Relaxed structures: I4/mmm Sr2ZnN2(110) on Cmcm TlI(010)

2 cells of Sr2ZnN2(110) on 3 of TlI(010), with [1-1-1] along [10-1]; the film is strained by +5.0% and −1.4% in the plane and −0.7% along its normal. The learned potential PET-MAD placed the film on the substrate, for up to three pairs of terminations. DFT then relaxed up to 6 Å on each side of the interface, with the rest of the substrate held and the rest of the film rigid, and the same atoms of each slab alone.

The interface (18 I, 36 N, 36 Sr, 18 Tl and 18 Zn atoms), relaxed in r2SCAN+rVV10:
126
Lattice="4.5926 5.2152 0 -9.1852 5.2152 0 0 0 56" pbc="T T F"
Tl -2.298 3.899 7.58
Tl 2.294 3.899 7.58
Tl -2.298 9.114 7.58
I -0.006 1.3 7.938
I -4.598 6.515 7.938
I -0.006 6.515 7.938
I -6.882 3.916 10.89
I -2.289 3.916 10.89
I 2.303 3.916 10.89
Tl 0.001 1.306 11.253
Tl -4.592 6.521 11.253
Tl 0.001 6.521 11.253
Tl -4.593 3.911 13.991
Tl 0 3.911 13.991
Tl -4.593 9.127 13.991
I -2.296 1.304 14.39
I -6.889 6.519 14.39
I -2.296 6.519 14.39
I -4.593 3.911 17.313
I 0 3.911 17.313
I -4.593 9.127 17.313
Tl -2.296 1.304 17.711
Tl -6.889 6.519 17.711
Tl -2.296 6.519 17.711
Tl -2.304 9.113 20.335
Tl 2.104 3.867 20.432
Tl -2.231 3.985 20.466
I -4.679 6.53 20.743
I 0.061 6.632 20.676
I -0.135 1.199 20.854
I -1.626 4.434 23.723
Tl 1.826 6.556 24.001
I 2.017 3.006 24.105
I -5.482 3.583 24.129
Tl -4.14 6.788 24.101
Tl -8.327 5.141 24.309
N -2.371 1.551 26.791
Sr -0.187 2.667 26.772
Sr -3.303 4.276 26.776
N -8.005 5.249 26.829
Zn -6.323 5.999 26.799
Sr 3.505 4.232 26.909
Zn 0.55 6.018 26.862
N -4.652 6.736 26.913
Sr -2.369 7.703 26.947
N -1.075 5.292 27.127
Sr -2.274 1.629 29.494
N 0.043 2.562 29.507
Zn -5.225 3.399 29.533
Zn 1.661 3.38 29.511
N -3.584 4.16 29.505
N 3.287 4.194 29.5
Sr -8.175 5.18 29.518
Sr -4.555 6.813 29.531
Sr -1.286 5.146 29.594
N -2.285 7.858 29.553
N -2.494 1.683 32.226
Sr -0.154 2.556 32.226
Sr -3.399 4.214 32.226
Sr 3.49 4.214 32.226
N -7.953 5.103 32.226
N -1.064 5.103 32.226
Zn -6.368 5.995 32.227
Zn 0.521 5.995 32.227
N -4.79 6.899 32.226
Sr -2.45 7.771 32.226
Sr -2.251 1.607 34.924
N 0.084 2.495 34.924
Zn -5.22 3.387 34.925
Zn 1.669 3.387 34.925
N -3.642 4.291 34.923
N 3.247 4.291 34.923
Sr -8.191 5.164 34.924
Sr -1.302 5.164 34.924
Sr -4.548 6.822 34.924
N -2.212 7.711 34.924
N -2.494 1.683 37.621
Sr -0.154 2.556 37.622
Sr -3.399 4.214 37.621
Sr 3.49 4.214 37.621
N -7.953 5.103 37.621
N -1.064 5.103 37.621
Zn -6.368 5.995 37.622
Zn 0.521 5.995 37.622
N -4.79 6.899 37.621
Sr -2.45 7.771 37.622
Sr -2.251 1.607 40.319
N 0.084 2.495 40.319
Zn -5.22 3.387 40.32
Zn 1.669 3.387 40.32
N -3.642 4.291 40.319
N 3.247 4.291 40.319
Sr -8.191 5.164 40.319
Sr -1.302 5.164 40.319
Sr -4.548 6.822 40.319
N -2.212 7.711 40.319
N -2.494 1.683 43.016
Sr -0.154 2.556 43.017
Sr -3.399 4.214 43.017
Sr 3.49 4.214 43.017
N -7.953 5.103 43.017
N -1.064 5.103 43.017
Zn -6.368 5.995 43.018
Zn 0.521 5.995 43.018
N -4.79 6.899 43.016
Sr -2.45 7.771 43.017
Sr -2.274 1.613 45.694
N 0.04 2.577 45.732
Zn -5.222 3.389 45.729
Zn 1.667 3.389 45.729
N -3.599 4.208 45.731
N 3.289 4.208 45.731
Sr -8.169 5.161 45.694
Sr -1.28 5.161 45.694
Sr -4.57 6.828 45.694
N -2.256 7.792 45.732
N -2.454 1.593 48.3
Sr -3.346 4.245 48.35
Sr 3.543 4.245 48.35
N -7.995 5.177 48.3
N -1.106 5.177 48.3
N -4.75 6.808 48.3
Sr -0.214 2.537 48.351
Zn -6.373 5.993 48.432
Zn 0.516 5.993 48.432
Sr -2.511 7.753 48.351

The strained slab of I4/mmm Sr2ZnN2(110) alone (36 N, 36 Sr and 18 Zn atoms), relaxed in r2SCAN+rVV10:
90
Lattice="4.5926 5.2152 0 -9.1852 5.2152 0 0 0 35.84" pbc="T T F"
Zn -6.377 5.993 7.107
Zn 0.512 5.994 7.107
N -2.452 1.588 7.235
Sr -0.217 2.537 7.18
Sr -3.354 4.24 7.18
Sr 3.536 4.239 7.18
N -8.004 5.181 7.235
N -1.116 5.182 7.236
N -4.748 6.803 7.235
Sr -2.513 7.751 7.18
Sr -2.287 1.604 9.839
N 0.031 2.58 9.809
Zn -5.229 3.387 9.811
Zn 1.66 3.387 9.811
N -3.6 4.195 9.809
N 3.289 4.195 9.809
Sr -8.169 5.166 9.839
Sr -1.281 5.167 9.84
Sr -4.584 6.82 9.839
N -2.266 7.795 9.809
N -2.501 1.68 12.524
Sr -0.16 2.553 12.525
Sr -3.406 4.211 12.524
Sr 3.483 4.211 12.524
N -7.96 5.1 12.524
N -1.071 5.1 12.524
Zn -6.375 5.992 12.526
Zn 0.514 5.992 12.526
N -4.797 6.896 12.524
Sr -2.457 7.769 12.525
Sr -2.258 1.604 15.222
N 0.077 2.493 15.222
Zn -5.227 3.384 15.223
Zn 1.662 3.384 15.223
N -3.649 4.288 15.222
N 3.24 4.288 15.222
Sr -8.197 5.161 15.223
Sr -1.308 5.161 15.223
Sr -4.554 6.819 15.222
N -2.219 7.708 15.222
N -2.501 1.68 17.919
Sr -0.16 2.553 17.92
Sr -3.406 4.211 17.92
Sr 3.483 4.211 17.92
N -7.96 5.1 17.92
N -1.071 5.1 17.92
Zn -6.375 5.992 17.921
Zn 0.514 5.992 17.921
N -4.797 6.896 17.919
Sr -2.457 7.769 17.92
Sr -2.258 1.604 20.617
N 0.077 2.493 20.617
Zn -5.227 3.384 20.619
Zn 1.662 3.384 20.619
N -3.649 4.288 20.617
N 3.24 4.288 20.617
Sr -8.197 5.161 20.618
Sr -1.308 5.161 20.618
Sr -4.554 6.819 20.617
N -2.219 7.708 20.617
N -2.501 1.68 23.315
Sr -0.16 2.553 23.316
Sr -3.406 4.211 23.315
Sr 3.483 4.211 23.315
N -7.96 5.1 23.315
N -1.071 5.1 23.315
Zn -6.375 5.992 23.316
Zn 0.514 5.992 23.316
N -4.797 6.896 23.315
Sr -2.457 7.769 23.316
Sr -2.28 1.61 25.992
N 0.033 2.574 26.031
Zn -5.229 3.387 26.028
Zn 1.66 3.387 26.028
N -3.606 4.205 26.029
N 3.283 4.206 26.029
Sr -8.176 5.158 25.993
Sr -1.287 5.158 25.993
Sr -4.577 6.826 25.992
N -2.263 7.789 26.031
N -2.46 1.59 28.598
Sr -0.221 2.535 28.65
Sr -3.353 4.242 28.648
Sr 3.536 4.242 28.648
N -8.001 5.174 28.599
N -1.112 5.174 28.599
N -4.757 6.806 28.598
Sr -2.517 7.75 28.65
Zn -6.379 5.99 28.731
Zn 0.51 5.99 28.731
